Relaxed surfaces of Zr2TiN (P63/mmc)

Miller indices refer to the conventional cell with roughly a = 3.2 Å, c = 14.8 Å. A slab's termination, or an adsorbate's site, needn't be the most stable one. Unless it was free, the lattice is the bulk crystal's, which may come from another functional.

A (10-10) slab (8 N, 8 Ti and 16 Zr atoms), relaxed in r2SCAN:
32
Lattice="3.203 0 0 0 15.1332 0 0 0 27.02" pbc="T T F"
Ti 1.601 11.35 7.907
Zr 0 8.818 8.471
Zr 0 13.882 8.471
N 1.601 0.061 9.282
N 1.601 7.505 9.282
Ti 0 11.35 10.171
Zr 0 1.264 10.277
Zr 0 6.303 10.277
Zr 1.601 8.924 11.167
Zr 1.601 13.775 11.167
Ti 1.601 3.783 11.593
N 0 0.021 12.076
N 0 7.545 12.076
Ti 1.601 11.35 12.945
Zr 1.601 1.324 13.067
Zr 1.601 6.242 13.067
Zr 0 8.891 13.953
Zr 0 13.809 13.953
Ti 0 3.783 14.075
N 1.601 7.588 14.944
N 1.601 15.112 14.944
Ti 0 11.35 15.427
Zr 0 1.358 15.853
Zr 0 6.209 15.853
Zr 1.601 8.83 16.743
Zr 1.601 13.87 16.743
Ti 1.601 3.783 16.85
N 0 7.628 17.738
N 0 15.072 17.738
Zr 1.601 1.251 18.549
Zr 1.601 6.315 18.549
Ti 0 3.783 19.114

A (0001) slab (2 N, 2 Ti and 4 Zr atoms), relaxed in r2SCAN with the first 3 atoms held:
8
Lattice="3.203 0 0 -1.6015 2.7739 0 0 0 27.6758" pbc="T T F"
N 0 0 11.283
Zr 0 1.849 12.609
Ti 1.601 0.925 15.067
Ti 0 1.849 7.568
Zr 1.601 0.925 9.927
Zr 0 1.849 17.573
N 0 0 18.873
Zr 1.601 0.925 20.144

A (10-12) slab (8 N, 8 Ti and 16 Zr atoms), relaxed in r2SCAN:
32
Lattice="3.203 0 0 0 16.118 0 0 0 25.4621" pbc="T T F"
Zr 0 12.007 7.636
Zr 1.601 6.64 8.444
N 1.601 13.041 8.637
N 0 5.149 8.757
Ti 0 9.158 8.932
Zr 1.601 3.649 9.284
Ti 0 1.003 9.48
Zr 0 14.02 9.938
Zr 1.601 11.28 10.181
Zr 0 5.815 11.019
Ti 1.601 8.336 11.093
N 1.601 4.22 11.393
N 0 12.294 11.425
Ti 1.601 0.071 11.685
Zr 0 2.67 11.871
Zr 1.601 13.246 12.685
Zr 0 10.397 12.777
Zr 1.601 4.856 13.591
Ti 0 7.455 13.777
N 1.601 11.349 14.037
N 0 3.305 14.069
Zr 1.601 1.711 14.443
Ti 0 15.308 14.369
Zr 0 12.363 15.281
Zr 1.601 9.623 15.524
Ti 1.601 6.522 15.982
Zr 0 3.876 16.178
Ti 1.601 14.485 16.53
N 1.601 2.376 16.705
N 0 10.602 16.825
Zr 0 0.886 17.018
Zr 1.601 11.637 17.826

A (10-11) slab (8 N, 8 Ti and 16 Zr atoms), relaxed in r2SCAN with the first 13 atoms held:
32
Lattice="3.203 0 0 1.6015 15.3853 0 0 0 26.8348" pbc="T T F"
N 3.203 13.885 11.377
Ti 1.601 9.997 11.604
Zr 3.203 7.413 12.071
Zr 1.601 15.022 12.525
N 1.601 5.942 12.741
Zr 3.203 12.247 12.957
Zr 3.203 4.471 13.412
Ti 1.601 1.888 13.878
N 1.601 13.385 14.105
Ti 3.203 9.497 14.333
Zr 1.601 6.913 14.799
Zr 3.203 14.522 15.254
N 3.203 5.442 15.47
Zr 3.202 13.235 7.665
N 1.6 14.398 8.55
Ti 3.203 10.44 9.302
Zr 1.601 7.831 9.39
Zr 1.601 0.05 9.753
N 3.203 6.396 9.943
Zr 1.601 12.738 10.251
Zr 1.601 5.03 10.701
Ti 3.203 2.318 11.462
Zr 1.601 11.85 15.754
Zr 1.601 3.917 16.134
Ti 3.203 1.385 16.633
Ti 1.601 8.942 16.771
N 3.203 12.915 16.922
Zr 3.203 6.339 17.479
Zr 1.601 14.035 17.925
N 1.601 4.978 18.251
Zr 3.203 3.558 18.806
Ti 1.601 1.023 18.888

A (10-13) slab (20 N, 20 Ti and 40 Zr atoms), relaxed in r2SCAN:
80
Lattice="3.203 0 0 0 34.5405 0 0 0 27.1531" pbc="T T F"
N 0 34.275 7.565
Zr 0 32.447 8.436
Zr 1.601 26.739 8.546
Zr 1.601 0.575 8.572
Zr 0 9.529 8.605
N 0 25.208 8.642
Ti 1.601 3.789 8.719
N 1.601 8.021 8.686
Zr 1.601 15.175 8.654
Ti 0 20.944 8.765
Zr 1.601 23.653 8.933
Zr 0 6.442 8.957
Zr 0 17.891 8.984
Ti 0 29.229 9.309
Ti 1.601 12.041 9.369
N 1.601 33.189 9.77
N 0 15.877 9.996
Ti 0 2.467 10.796
Ti 1.601 19.672 10.87
Zr 1.601 31.163 10.875
Zr 1.601 8.292 11.025
Zr 0 13.875 11.033
Zr 0 25.525 10.969
N 0 6.646 11.138
N 1.601 23.884 11.114
Zr 1.601 5.025 11.333
Zr 0 22.275 11.333
Ti 1.601 28.042 11.343
Zr 0 33.949 11.255
Ti 0 10.805 11.401
Zr 1.601 16.623 11.412
N 0 31.92 12.287
N 1.601 14.586 12.481
Ti 1.601 1.12 13.275
Zr 0 29.822 13.268
Zr 0 6.897 13.421
Zr 1.601 12.506 13.422
Ti 0 18.373 13.36
Zr 1.601 24.166 13.384
N 1.601 5.294 13.577
N 0 22.564 13.577
Zr 0 3.69 13.732
Zr 1.601 32.622 13.731
Zr 1.601 20.962 13.769
Ti 0 26.755 13.794
Ti 1.601 9.467 13.878
Zr 0 15.306 13.885
N 1.601 30.542 14.672
N 0 13.208 14.866
Zr 1.601 28.505 15.741
Zr 1.601 5.562 15.82
Ti 1.601 17.086 15.81
Zr 0 22.853 15.82
Ti 0 34.323 15.752
Zr 0 11.179 15.898
N 0 3.942 16.015
N 1.601 21.244 16.039
Zr 1.601 2.295 16.128
Zr 0 31.253 16.12
Zr 0 19.603 16.184
Zr 1.601 13.965 16.278
Ti 1.601 25.456 16.283
Ti 0 8.121 16.357
N 0 29.251 17.157
N 1.601 11.939 17.383
Ti 0 15.899 17.844
Ti 1.601 33.087 17.784
Zr 0 4.146 18.197
Zr 1.601 21.475 18.22
Zr 0 27.237 18.169
Ti 1.601 6.798 18.434
Ti 0 24.184 18.388
Zr 0 1.059 18.548
N 1.601 2.567 18.467
N 0 19.92 18.511
Zr 1.601 29.953 18.499
Zr 1.601 10.012 18.581
Zr 1.601 18.389 18.607
Zr 0 12.681 18.717
N 0 10.853 19.588

A (20-21) slab (16 N, 16 Ti and 32 Zr atoms), relaxed in r2SCAN with the first 28 atoms held:
64
Lattice="3.203 0 0 1.6015 30.3932 0 0 0 27.8966" pbc="T T F"
Zr 1.601 28.398 11.643
Ti 1.601 10.712 11.88
N 3.203 22.099 11.995
Ti 3.203 3.092 12.11
Zr 1.601 15.8 12.346
Zr 3.203 8.18 12.576
N 3.203 29.634 12.685
Zr 1.601 20.694 12.794
Zr 3.203 13.075 13.025
Ti 1.601 25.782 13.261
N 1.601 6.776 13.376
Ti 3.203 18.162 13.491
Zr 3.203 0.477 13.727
Zr 3.203 23.25 13.957
N 1.601 14.311 14.066
Zr 3.203 5.371 14.176
Zr 3.203 28.145 14.406
Ti 3.203 10.459 14.642
N 1.601 21.846 14.757
Ti 1.601 2.839 14.872
Zr 3.203 15.547 15.108
Zr 1.601 7.927 15.338
N 1.601 29.381 15.447
Zr 3.203 20.441 15.557
Zr 1.601 12.821 15.787
Ti 3.203 25.529 16.023
N 3.203 6.522 16.138
Ti 1.601 17.909 16.253
Zr 3.203 13.621 7.665
Ti 1.601 26.236 8.235
N 1.601 14.859 8.439
Zr 3.203 23.711 8.521
Zr 3.203 28.69 8.959
N 1.601 22.325 9.184
Zr 3.203 16.01 9.544
Ti 3.203 10.989 9.553
N 1.601 29.917 9.835
Zr 1.601 8.379 9.863
Zr 3.203 21.036 10.049
Zr 1.601 13.355 10.282
N 3.203 7.023 10.521
Ti 3.203 26.048 10.522
Zr 1.601 0.662 10.94
Ti 1.601 18.391 11.05
Zr 1.601 23.555 11.209
N 3.203 14.619 11.287
Zr 1.601 5.695 11.404
Zr 1.601 0.27 16.488
Zr 1.601 22.924 16.728
Zr 1.601 5.059 16.925
N 3.203 14.047 16.871
Ti 1.601 10.102 17.136
Zr 1.601 27.981 17.188
Ti 3.203 2.588 17.638
N 3.203 21.604 17.611
Zr 1.601 15.234 17.771
Zr 3.203 7.585 18.066
Zr 1.601 20.241 18.252
N 3.203 29.12 18.285
Ti 3.203 17.693 18.534
N 1.601 6.29 18.948
Zr 1.601 30.341 19.172
Zr 3.203 4.92 19.619
Ti 1.601 2.392 19.924

A (20-23) slab (16 N, 16 Ti and 32 Zr atoms), relaxed in r2SCAN with the first 31 atoms held:
64
Lattice="3.203 0 0 1.6015 31.3895 0 0 0 27.0529" pbc="T T F"
Zr 1.601 4.302 11.495
Zr 3.203 14.89 11.529
Ti 1.601 25.29 11.512
N 3.203 29.183 11.623
Ti 3.203 1.687 11.735
Zr 1.601 12.088 11.718
Zr 3.203 22.676 11.752
N 1.601 21.152 12.292
Ti 1.601 9.228 12.849
Zr 3.203 19.629 12.832
Zr 1.601 30.217 12.866
N 3.203 13.121 12.961
Zr 3.203 6.613 13.089
Ti 1.601 17.014 13.072
Zr 3.203 27.415 13.055
N 1.601 5.09 13.629
Zr 3.203 3.566 14.169
Zr 1.601 14.154 14.204
Ti 3.203 24.555 14.187
N 1.601 28.448 14.298
Ti 1.601 0.952 14.409
Zr 3.203 11.352 14.392
Zr 1.601 21.94 14.427
N 3.203 20.417 14.967
Ti 3.203 8.493 15.524
Zr 1.601 18.893 15.507
Zr 3.203 29.481 15.541
N 1.601 12.386 15.635
Ti 3.203 16.279 15.747
Zr 1.601 26.679 15.73
Zr 1.601 5.878 15.764
Zr 3.203 8.038 7.809
Zr 3.203 28.721 7.848
Ti 1.601 10.584 7.957
N 1.601 6.565 8.23
N 1.601 29.801 8.795
Zr 3.203 5.141 8.865
Zr 3.203 12.872 9.148
Zr 1.601 23.311 9.11
Ti 3.203 25.915 9.277
Ti 1.601 2.444 9.37
N 3.203 21.851 9.545
Zr 3.203 30.821 10.055
Ti 3.203 9.999 10.176
N 1.601 13.876 10.246
Zr 1.601 20.417 10.2
Zr 1.601 7.422 10.436
Zr 1.601 28.119 10.42
Ti 3.203 17.794 10.675
N 3.203 5.843 10.939
N 3.203 4.379 16.389
Ti 1.601 23.781 16.575
Ti 3.203 0.285 16.677
Zr 1.601 2.937 16.798
Zr 3.203 13.425 16.857
Zr 1.601 10.709 17.148
Zr 3.203 21.149 17.06
N 3.203 27.716 17.066
N 1.601 19.713 17.715
Ti 1.601 15.64 17.995
Zr 1.601 28.737 18.042
Zr 3.203 18.249 18.143
N 3.203 11.66 18.455
Zr 1.601 12.745 19.401

A (10-16) slab (12 N, 12 Ti and 24 Zr atoms), relaxed in r2SCAN with the first 16 atoms held:
48
Lattice="3.203 0 0 0 22.4946 0 0 0 25.0485" pbc="T T F"
Zr 1.601 21.904 11.232
Ti 1.601 6.952 11.28
Zr 1.601 14.493 11.328
N 0 0.986 11.591
N 1.601 12.233 11.591
Zr 1.601 9.973 11.854
Ti 1.601 17.515 11.902
Zr 1.601 2.562 11.95
Ti 0 4.899 13.146
Zr 0 19.852 13.098
Zr 0 12.441 13.194
N 0 10.181 13.457
N 1.601 21.428 13.457
Zr 0 7.921 13.72
Zr 0 0.51 13.816
Ti 0 15.462 13.768
Zr 1.601 3.627 7.641
Zr 1.601 18.39 7.607
N 0 5.186 7.786
N 1.601 16.333 8.009
Zr 1.601 6.675 8.132
Ti 1.601 10.268 8.094
Zr 1.601 14.242 8.194
Ti 1.601 21.502 8.307
Zr 0 1.466 9.405
Zr 0 16.595 9.538
N 1.601 3.075 9.729
Ti 0 8.758 9.701
N 0 14.302 9.684
Ti 0 19.625 9.84
Zr 0 12.007 9.984
Zr 0 4.693 10.097
Zr 1.601 17.721 14.952
Zr 1.601 10.407 15.064
Ti 1.601 2.789 15.209
Ti 1.601 13.656 15.348
N 0 19.339 15.32
N 1.601 8.112 15.364
Zr 1.601 5.819 15.51
Zr 1.601 20.947 15.644
Ti 0 0.912 16.741
Zr 0 8.172 16.855
Zr 0 15.739 16.916
N 0 6.081 17.04
Ti 0 12.146 16.954
N 1.601 17.228 17.263
Zr 0 4.024 17.441
Zr 0 18.787 17.408
